Relaxed structures: R32 Ni3Se2(10-11) on P63/mmc Cr2AlC(0001)

5 cells of Ni3Se2(10-11) on 12 of Cr2AlC(0001), with [10-1-2] along [11-20]; the film is strained by −1.5% and −4.1% in the plane and +2.9% along its normal. The learned potential PET-MAD placed the film on the substrate, for up to three pairs of terminations. DFT then relaxed up to 6 Å on each side of the interface, with the rest of the substrate held and the rest of the film rigid, and the same atoms of each slab alone.

The interface (24 Al, 24 C, 48 Cr, 45 Ni and 30 Se atoms), relaxed in r2SCAN+rVV10:
171
Lattice="5.6485 0 0 -2.8242 14.6751 0 0 0 38.4" pbc="T T F"
Al -0.005 1.637 7.371
Al 2.819 1.637 7.371
Al 1.407 4.082 7.371
Al 4.231 4.082 7.371
Al -0.005 6.528 7.371
Al 2.819 6.528 7.371
Al -1.417 8.974 7.371
Al 1.407 8.974 7.371
Al -0.005 11.42 7.371
Al 2.819 11.42 7.371
Al -1.417 13.866 7.371
Al 1.407 13.866 7.371
Cr 1.412 0.818 9.546
Cr 4.236 0.818 9.546
Cr 0 3.264 9.546
Cr 2.824 3.264 9.546
Cr 1.412 5.71 9.546
Cr 4.236 5.71 9.546
Cr 0 8.156 9.546
Cr 2.824 8.156 9.546
Cr -1.412 10.602 9.546
Cr 1.412 10.602 9.546
Cr 0 13.047 9.546
Cr 2.824 13.047 9.546
C 0 0.004 10.604
C 2.824 0.004 10.604
C 1.412 2.45 10.604
C 4.236 2.45 10.604
C 0 4.895 10.604
C 2.824 4.895 10.604
C -1.412 7.341 10.604
C 1.412 7.341 10.604
C 0 9.787 10.604
C 2.824 9.787 10.604
C -1.412 12.233 10.604
C 1.412 12.233 10.604
Cr 0.001 1.633 11.685
Cr 2.825 1.633 11.685
Cr 1.413 4.079 11.685
Cr 4.237 4.079 11.685
Cr 0.001 6.525 11.685
Cr 2.825 6.525 11.685
Cr -1.411 8.971 11.685
Cr 1.413 8.971 11.685
Cr 0.001 11.417 11.685
Cr 2.825 11.417 11.685
Cr -1.411 13.863 11.685
Cr 1.413 13.863 11.685
Al 0.001 13.041 13.749
Al 2.827 13.027 13.749
Al 1.401 0.817 13.75
Al 4.236 0.815 13.751
Al -0.003 3.269 13.768
Al 2.818 3.276 13.761
Al 1.41 5.708 13.777
Al 4.237 5.71 13.778
Al 0.001 8.147 13.776
Al 2.826 8.142 13.77
Al -1.417 10.586 13.761
Al 1.422 10.586 13.762
Cr -0.002 1.624 15.831
Cr 2.793 1.629 15.812
Cr -0.003 11.409 15.82
Cr 1.431 13.844 15.811
Cr -1.415 13.854 15.817
Cr 1.396 4.077 15.873
Cr 4.223 4.086 15.87
Cr -0.003 6.512 15.89
Cr 2.821 6.509 15.882
Cr -1.43 8.956 15.869
Cr 1.433 8.954 15.86
Cr 2.835 11.393 15.857
C 1.401 2.434 16.93
C 4.208 2.438 16.885
C -0.014 9.79 16.876
C -1.395 12.217 16.917
C 1.42 12.215 16.897
C -0.01 14.657 16.851
C 2.815 14.668 16.906
C -0.018 4.9 16.97
C 2.821 4.876 16.962
C 1.425 7.336 16.965
C 4.225 7.319 16.96
C 2.834 9.778 16.959
Cr 4.203 0.818 17.892
Cr -0.037 3.237 17.926
Cr -0.012 8.176 17.934
Cr 1.389 10.583 17.929
Cr 2.852 13.041 17.92
Cr 0.007 13.059 17.896
Cr 1.417 0.793 17.957
Cr 2.802 3.224 17.958
Cr 1.436 5.699 17.991
Cr 4.212 5.694 18.05
Cr 2.845 8.13 18.027
Cr -1.404 10.6 18.013
Se 2.808 0.904 19.944
Se -0.006 9.702 19.941
Ni 5.073 1.58 20.01
Se 2.609 6.73 19.998
Ni -0.953 13.406 20.03
Se -0.033 3.872 20.132
Ni 2.147 4.491 20.096
Ni -0.852 7.515 20.077
Ni 2.239 10.16 20.114
Se 2.551 12.419 20.125
Ni 1.463 2.34 21.128
Ni 4.221 5.335 21.098
Ni -1.388 11.132 21.068
Ni 1.3 14.076 21.073
Ni 1.304 8.171 21.209
Ni 3.547 1.574 22.229
Ni -2.238 13.283 22.226
Se 0.064 0.842 22.258
Se 2.894 3.805 22.296
Ni 0.688 4.505 22.293
Ni 3.455 7.417 22.253
Se 2.893 9.634 22.331
Ni 0.693 10.376 22.259
Se -0.043 12.617 22.261
Se -0.007 6.725 22.351
Se 2.703 0.839 24.331
Se -0.127 9.651 24.338
Se 2.674 12.571 24.349
Ni 4.898 1.527 24.404
Se -0.132 3.758 24.359
Ni 2.063 4.469 24.422
Se 2.683 6.696 24.36
Ni -0.782 7.422 24.445
Ni 2.064 10.344 24.426
Ni -0.781 13.285 24.417
Ni 1.339 2.325 25.477
Ni 4.163 5.26 25.477
Ni 1.339 8.195 25.477
Ni -1.485 11.13 25.477
Ni 1.339 14.065 25.477
Ni 3.451 1.544 26.548
Ni 0.626 4.479 26.548
Ni 3.451 7.414 26.548
Ni 0.626 10.349 26.548
Ni -2.198 13.284 26.548
Se 0 0.836 26.598
Se 2.824 3.771 26.598
Se 0 6.706 26.598
Se 2.824 9.641 26.598
Se 0 12.576 26.598
Se 2.638 0.851 28.646
Se -0.186 3.786 28.646
Se 2.638 6.721 28.646
Se -0.186 9.656 28.646
Se 2.638 12.591 28.646
Ni 4.898 1.521 28.684
Ni 2.074 4.456 28.684
Ni -0.75 7.391 28.684
Ni 2.074 10.326 28.684
Ni -0.75 13.261 28.684
Ni 1.279 2.365 29.808
Ni 4.104 5.3 29.808
Ni 1.279 8.235 29.808
Ni -1.545 11.17 29.808
Ni 1.279 14.105 29.808
Ni 3.449 1.707 30.671
Ni 0.624 4.641 30.671
Ni 3.449 7.577 30.671
Ni 0.624 10.512 30.671
Ni -2.2 13.447 30.671
Se -0.103 0.903 31.024
Se 2.721 3.838 31.024
Se -0.103 6.772 31.024
Se 2.721 9.707 31.024
Se -0.103 12.643 31.024

The strained slab of R32 Ni3Se2(10-11) alone (45 Ni and 30 Se atoms), relaxed in r2SCAN+rVV10:
75
Lattice="5.6485 0 0 -2.8242 14.6751 0 0 0 25.6" pbc="T T F"
Se 2.795 0.83 7.28
Se -0.03 3.766 7.28
Se 2.794 6.7 7.28
Se -0.03 9.636 7.28
Se 2.794 12.571 7.28
Ni 4.898 1.62 7.597
Ni 2.074 4.555 7.597
Ni -0.751 7.49 7.597
Ni 2.074 10.425 7.597
Ni -0.751 13.36 7.597
Ni 1.406 2.289 8.477
Ni 4.231 5.224 8.477
Ni 1.406 8.159 8.477
Ni -1.418 11.094 8.477
Ni 1.406 14.029 8.477
Se 0.05 0.783 9.638
Ni 3.462 1.471 9.589
Se 2.874 3.719 9.638
Ni 0.638 4.405 9.589
Se 0.05 6.654 9.638
Ni 3.462 7.341 9.589
Se 2.874 9.589 9.638
Ni 0.638 10.276 9.589
Se 0.05 12.524 9.638
Ni -2.187 13.21 9.589
Se 2.684 0.771 11.68
Ni 4.876 1.475 11.736
Se -0.14 3.706 11.68
Ni 2.052 4.41 11.736
Se 2.684 6.641 11.68
Ni -0.772 7.345 11.736
Se -0.14 9.576 11.68
Ni 2.052 10.28 11.737
Se 2.684 12.511 11.68
Ni -0.772 13.215 11.736
Ni 1.338 2.262 12.805
Ni 4.162 5.197 12.805
Ni 1.338 8.132 12.805
Ni -1.487 11.067 12.805
Ni 1.338 14.002 12.805
Se -0.002 0.773 13.925
Ni 3.449 1.481 13.875
Se 2.822 3.708 13.925
Ni 0.625 4.416 13.875
Se -0.002 6.643 13.925
Ni 3.449 7.351 13.875
Se 2.822 9.578 13.925
Ni 0.625 10.286 13.875
Se -0.002 12.513 13.925
Ni -2.2 13.221 13.875
Se 2.637 0.788 15.974
Ni 4.897 1.458 16.011
Se -0.187 3.724 15.974
Ni 2.072 4.394 16.011
Se 2.637 6.659 15.974
Ni -0.752 7.329 16.011
Se -0.187 9.594 15.974
Ni 2.072 10.264 16.011
Se 2.637 12.528 15.974
Ni -0.752 13.198 16.011
Ni 1.278 2.302 17.135
Ni 4.102 5.237 17.135
Ni 1.278 8.172 17.135
Ni -1.546 11.107 17.135
Ni 1.278 14.042 17.135
Ni 3.447 1.644 17.998
Ni 0.623 4.579 17.998
Ni 3.447 7.514 17.998
Ni 0.623 10.449 17.998
Ni -2.202 13.384 17.998
Se -0.105 0.84 18.351
Se 2.72 3.775 18.351
Se -0.105 6.71 18.351
Se 2.72 9.645 18.351
Se -0.105 12.58 18.351

The interface (24 Al, 24 C, 48 Cr, 45 Ni and 30 Se atoms), relaxed in r2SCAN+rVV10:
171
Lattice="5.6485 0 0 -2.8242 14.6751 0 0 0 38.4" pbc="T T F"
Cr 0.002 1.631 7.346
Cr 2.827 1.631 7.346
Cr 1.414 4.077 7.346
Cr 4.239 4.077 7.346
Cr 0.002 6.523 7.346
Cr 2.827 6.523 7.346
Cr -1.41 8.968 7.346
Cr 1.414 8.968 7.346
Cr 0.002 11.414 7.346
Cr 2.827 11.414 7.346
Cr -1.41 13.86 7.346
Cr 1.414 13.86 7.346
C 0.002 0.001 8.357
C 2.826 0.001 8.357
C 1.414 2.447 8.357
C 4.238 2.447 8.357
C 0.002 4.893 8.357
C 2.826 4.893 8.357
C -1.411 7.339 8.357
C 1.414 7.339 8.357
C 0.002 9.785 8.357
C 2.826 9.785 8.357
C -1.41 12.23 8.357
C 1.414 12.23 8.357
Cr 1.416 0.817 9.451
Cr 4.24 0.817 9.451
Cr 0.004 3.262 9.451
Cr 2.828 3.262 9.451
Cr 1.416 5.708 9.451
Cr 4.24 5.708 9.451
Cr 0.004 8.154 9.451
Cr 2.828 8.154 9.451
Cr -1.408 10.6 9.451
Cr 1.416 10.6 9.451
Cr 0.004 13.046 9.451
Cr 2.828 13.046 9.451
Al 0 1.631 11.551
Al 2.824 1.631 11.551
Al 1.412 4.076 11.551
Al 4.236 4.076 11.551
Al 0 6.522 11.551
Al 2.824 6.522 11.551
Al -1.412 8.968 11.551
Al 1.412 8.968 11.551
Al 0 11.414 11.551
Al 2.824 11.414 11.551
Al -1.412 13.86 11.551
Al 1.412 13.86 11.551
Cr 1.423 0.824 13.613
Cr 4.223 0.816 13.623
Cr -0.005 3.267 13.616
Cr 2.825 3.268 13.636
Cr 1.422 5.708 13.635
Cr 4.226 5.707 13.634
Cr 2.827 8.149 13.642
Cr 0.001 8.151 13.63
Cr -1.404 10.598 13.641
Cr 1.41 10.601 13.645
Cr 0.011 13.032 13.636
Cr 2.816 13.037 13.624
C 2.827 0.006 14.692
C 1.415 2.456 14.687
C 4.225 2.452 14.688
C -0.002 4.886 14.683
C 2.82 4.9 14.718
C 1.418 7.331 14.705
C 4.231 7.334 14.705
C 0.003 9.78 14.711
C 2.828 9.787 14.701
C -1.407 12.227 14.696
C 1.41 12.224 14.722
C 2.819 14.672 14.659
Cr -0.005 1.627 15.696
Cr -0.005 6.506 15.728
Cr -1.415 13.871 15.712
Cr 2.817 1.638 15.794
Cr 1.402 4.079 15.771
Cr 4.236 4.078 15.77
Cr 2.827 6.521 15.817
Cr -1.411 8.964 15.768
Cr 1.42 8.961 15.762
Cr -0.008 11.406 15.811
Cr 2.837 11.422 15.772
Cr 1.413 13.87 15.779
Al 4.254 0.84 17.736
Al -0.014 3.185 17.703
Al 0.018 8.127 17.683
Al 2.866 13.111 17.74
Al 1.367 0.812 17.777
Al 2.802 3.356 17.813
Al 1.451 10.569 17.773
Al -0.024 13.056 17.77
Al 1.402 5.713 17.918
Al 4.234 5.694 17.861
Al 2.824 8.248 17.86
Al -1.488 10.54 17.875
Ni -1.268 13.912 19.597
Ni -0.07 1.364 19.679
Ni -0.046 6.986 19.705
Ni 2.626 10.031 19.787
Ni 2.516 4.531 19.897
Se 0.342 9.43 20.004
Se 0.335 3.662 20.102
Se 3.301 6.707 20.136
Se 3.325 0.669 20.158
Se 2.824 12.336 20.152
Ni -1.014 11.074 20.949
Ni 1.927 2.278 21.047
Ni -0.988 5.164 21.222
Ni 1.832 8.097 21.206
Ni 1.885 14.01 21.35
Ni 1.093 10.258 22.215
Ni -1.671 13.237 22.216
Se 0.58 0.812 22.337
Ni 4.011 1.494 22.307
Se 3.324 3.695 22.337
Ni 1.157 4.384 22.272
Se 0.517 6.594 22.338
Ni 3.983 7.352 22.296
Se 3.315 9.584 22.278
Se 0.436 12.455 22.322
Se 3.164 12.475 24.348
Se 3.175 0.726 24.383
Ni -0.276 1.437 24.446
Se 0.342 3.662 24.381
Ni 2.533 4.367 24.448
Se 3.17 6.603 24.383
Ni -0.281 7.303 24.439
Se 0.34 9.534 24.359
Ni 2.527 10.24 24.418
Ni -0.289 13.155 24.433
Ni 1.817 2.219 25.495
Ni 4.641 5.154 25.495
Ni 1.817 8.089 25.495
Ni -1.007 11.024 25.495
Ni 1.817 13.959 25.495
Se 0.478 0.729 26.616
Ni 3.928 1.438 26.565
Se 3.302 3.664 26.616
Ni 1.104 4.373 26.565
Se 0.478 6.599 26.616
Ni 3.928 7.308 26.565
Se 3.302 9.534 26.616
Ni 1.104 10.243 26.565
Se 0.478 12.469 26.616
Ni -1.72 13.178 26.565
Se 3.116 0.745 28.664
Ni -0.272 1.415 28.701
Se 0.292 3.68 28.664
Ni 2.552 4.35 28.701
Se 3.116 6.615 28.664
Ni -0.272 7.285 28.701
Se 0.292 9.55 28.664
Ni 2.552 10.22 28.701
Se 3.116 12.485 28.664
Ni -0.272 13.155 28.701
Ni 1.757 2.259 29.825
Ni 4.581 5.194 29.825
Ni 1.757 8.129 29.825
Ni -1.067 11.064 29.825
Ni 1.757 13.999 29.825
Ni 3.926 1.6 30.688
Ni 1.102 4.535 30.688
Ni 3.926 7.47 30.688
Ni 1.102 10.405 30.688
Ni -1.722 13.34 30.688
Se 0.375 0.796 31.041
Se 3.199 3.731 31.041
Se 0.375 6.666 31.041
Se 3.199 9.601 31.041
Se 0.375 12.536 31.041
